Relaxed crystal structures

TlCr(SO4)2 (C2/m), relaxed in r2SCAN:
{"group": "C2/m", "cell": {"a": 8.094, "b": 5.152, "c": 8.199, "beta": 96.12}, "sites": [["Tl", "2a", 0, 0, 0], ["Cr", "2c", 0, 0, 0.5], ["S", "4i", 0.3751, 0, 0.6891], ["O", "4i", 0.241, 0, 0.5523], ["O", "4i", 0.3188, 0, 0.8509], ["O", "8j", 0.0186, 0.2659, 0.3282]]}

TlFe(SO4)2 (C2/m), relaxed in r2SCAN:
{"group": "C2/m", "cell": {"a": 8.21, "b": 5.2, "c": 8.207, "beta": 95.83}, "sites": [["Tl", "2a", 0, 0, 0], ["Fe", "2c", 0, 0, 0.5], ["S", "4i", 0.373, 0, 0.6941], ["O", "4i", 0.2376, 0, 0.5606], ["O", "4i", 0.3181, 0, 0.8565], ["O", "8j", 0.0237, 0.2681, 0.3263]]}

TlV(SO4)2 (C2/m), relaxed in r2SCAN:
{"group": "C2/m", "cell": {"a": 8.267, "b": 5.169, "c": 8.191, "beta": 94.76}, "sites": [["Tl", "2a", 0, 0, 0], ["V", "2c", 0, 0, 0.5], ["S", "4i", 0.3722, 0, 0.6921], ["O", "4i", 0.2409, 0, 0.5601], ["O", "4i", 0.3183, 0, 0.8559], ["O", "8j", 0.0223, 0.2676, 0.328]]}

TlCo(SO4)2 (C2/m), relaxed in r2SCAN:
{"group": "C2/m", "cell": {"a": 8.093, "b": 5.192, "c": 8.133, "beta": 96.37}, "sites": [["Tl", "2a", 0, 0, 0], ["Co", "2c", 0, 0, 0.5], ["S", "4i", 0.3761, 0, 0.689], ["O", "4i", 0.2432, 0, 0.5489], ["O", "4i", 0.3174, 0, 0.8511], ["O", "8j", 0.0172, 0.2676, 0.3268]]}

Tl3Fe3O3(AsO4)2 (C2), relaxed in r2SCAN:
{"group": "C2", "cell": {"a": 10.034, "b": 5.707, "c": 11.014, "beta": 94.88}, "sites": [["Tl", "2a", 0, 0, 0], ["Tl", "4c", 0.1956, 0.337, 0.8201], ["Fe", "2b", 0, 0.5037, 0.5], ["Fe", "4c", 0.1667, 0.0016, 0.5019], ["As", "4c", 0.1436, 0.3281, 0.2657], ["O", "2b", 0, 0.8313, 0.5], ["O", "4c", 0.01, 0.4681, 0.319], ["O", "4c", 0.1277, 0.3219, 0.1139], ["O", "4c", 0.1498, 0.0467, 0.3191], ["O", "4c", 0.168, 0.3298, 0.5188], ["O", "4c", 0.2126, 0.9685, 0.6829]]}

Tl3Fe3O3(BO3)2 (P321), relaxed in r2SCAN:
{"group": "P321", "cell": {"a": 5.758, "c": 8.139}, "sites": [["Tl", "1b", 0, 0, 0.5], ["Tl", "2d", "1/3", "2/3", 0.6413], ["Fe", "3e", 0.3275, 0, 0], ["B", "2d", "1/3", "2/3", 0.238], ["O", "1a", 0, 0, 0], ["O", "2d", "1/3", "2/3", 0.9459], ["O", "6g", 0.2904, 0.8827, 0.2333]]}

Tl3Mn3O3(BO3)2 (P321), relaxed in r2SCAN:
{"group": "P321", "cell": {"a": 5.803, "c": 7.951}, "sites": [["Tl", "1b", 0, 0, 0.5], ["Tl", "2d", "1/3", "2/3", 0.6417], ["Mn", "3e", 0.3243, 0, 0], ["B", "2d", "1/3", "2/3", 0.227], ["O", "1a", 0, 0, 0], ["O", "2d", "1/3", "2/3", 0.9423], ["O", "6g", 0.2807, 0.8757, 0.2279]]}

TlCr3O8 (C2/m), relaxed in r2SCAN:
{"group": "C2/m", "cell": {"a": 9.35, "b": 5.384, "c": 7.42, "beta": 90.04}, "sites": [["Tl", "2a", 0, 0, 0], ["Cr", "2c", 0, 0, 0.5], ["Cr", "4i", 0.3289, 0, 0.7252], ["O", "4i", 0.157, 0, 0.669], ["O", "4i", 0.3381, 0, 0.9408], ["O", "8j", 0.0918, 0.2477, 0.352]]}

Tl2Fe3O3(SO4)2 (P321), relaxed in r2SCAN:
{"group": "P321", "cell": {"a": 5.643, "c": 10.786}, "sites": [["Tl", "2d", "1/3", "2/3", 0.6548], ["Fe", "3e", 0.3344, 0, 0], ["S", "2d", "1/3", "2/3", 0.2408], ["O", "1a", 0, 0, 0], ["O", "2d", "1/3", "2/3", 0.9679], ["O", "2d", "1/3", "2/3", 0.3761], ["O", "6g", 0.3089, 0.9027, 0.1938]]}

Tl2Fe3Mo2O11 (C2), relaxed in r2SCAN:
{"group": "C2", "cell": {"a": 10.035, "b": 5.763, "c": 11.225, "beta": 93.43}, "sites": [["Tl", "4c", 0.1449, 0, 0.6498], ["Fe", "2a", 0, 0.8335, 0], ["Fe", "4c", 0.1632, 0.3369, 0.0002], ["Mo", "4c", 0.1809, 0.9985, 0.2271], ["O", "2a", 0, 0.5087, 0], ["O", "4c", 0.0215, 0.87, 0.1825], ["O", "4c", 0.1651, 0.9977, 0.005], ["O", "4c", 0.1788, 0.3299, 0.8148], ["O", "4c", 0.1895, 0.995, 0.3814], ["O", "4c", 0.1933, 0.2987, 0.1859]]}

Tl2Co3O3(SO4)2 (P321), relaxed in r2SCAN:
{"group": "P321", "cell": {"a": 5.559, "c": 10.742}, "sites": [["Tl", "2d", "1/3", "2/3", 0.6554], ["Co", "3e", 0.335, 0, 0], ["S", "2d", "1/3", "2/3", 0.2384], ["O", "1a", 0, 0, 0], ["O", "2d", "1/3", "2/3", 0.9646], ["O", "2d", "1/3", "2/3", 0.3744], ["O", "6g", 0.2954, 0.8986, 0.1917]]}

Tl2Fe3O3(AsO4)2 (C2), relaxed in r2SCAN:
{"group": "C2", "cell": {"a": 9.909, "b": 5.703, "c": 10.696, "beta": 90.82}, "sites": [["Tl", "4c", 0.1627, 0, 0.6403], ["Fe", "2a", 0, 0.8278, 0], ["Fe", "4c", 0.1659, 0.3284, 0.9995], ["As", "4c", 0.1665, 0.994, 0.234], ["O", "2a", 0, 0.5073, 0], ["O", "4c", 0.0291, 0.8429, 0.1699], ["O", "4c", 0.1517, 0.9752, 0.387], ["O", "4c", 0.1604, 0.2752, 0.1816], ["O", "4c", 0.164, 0.9963, 0.9788], ["O", "4c", 0.191, 0.3615, 0.8176]]}

Tl3Fe3V2O11 (P1), relaxed in r2SCAN:
{"group": "P1", "cell": {"a": 5.792, "b": 5.805, "c": 10.374, "alpha": 82.65, "beta": 89.9, "gamma": 60.3}, "sites": [["Tl", "1a", 0, 0, 0], ["Tl", "1a", 0.2386, 0.5273, 0.3178], ["Tl", "1a", 0.6759, 0.6457, 0.0468], ["Fe", "1a", 0.2877, 0.094, 0.6634], ["Fe", "1a", 0.6199, 0.4331, 0.6648], ["Fe", "1a", 0.9475, 0.765, 0.6653], ["V", "1a", 0.3199, 0.3566, 0.9036], ["V", "1a", 0.9151, 0.1693, 0.4222], ["O", "1a", 0.0073, 0.6455, 0.862], ["O", "1a", 0.1943, 0.1814, 0.4769], ["O", "1a", 0.2809, 0.4368, 0.6649], ["O", "1a", 0.3404, 0.0666, 0.8578], ["O", "1a", 0.3443, 0.3008, 0.0631], ["O", "1a", 0.5936, 0.3988, 0.8617], ["O", "1a", 0.6205, 0.7659, 0.6594], ["O", "1a", 0.6278, 0.4222, 0.4778], ["O", "1a", 0.8881, 0.2202, 0.2621], ["O", "1a", 0.9479, 0.8584, 0.4775], ["O", "1a", 0.9549, 0.0852, 0.6901]]}
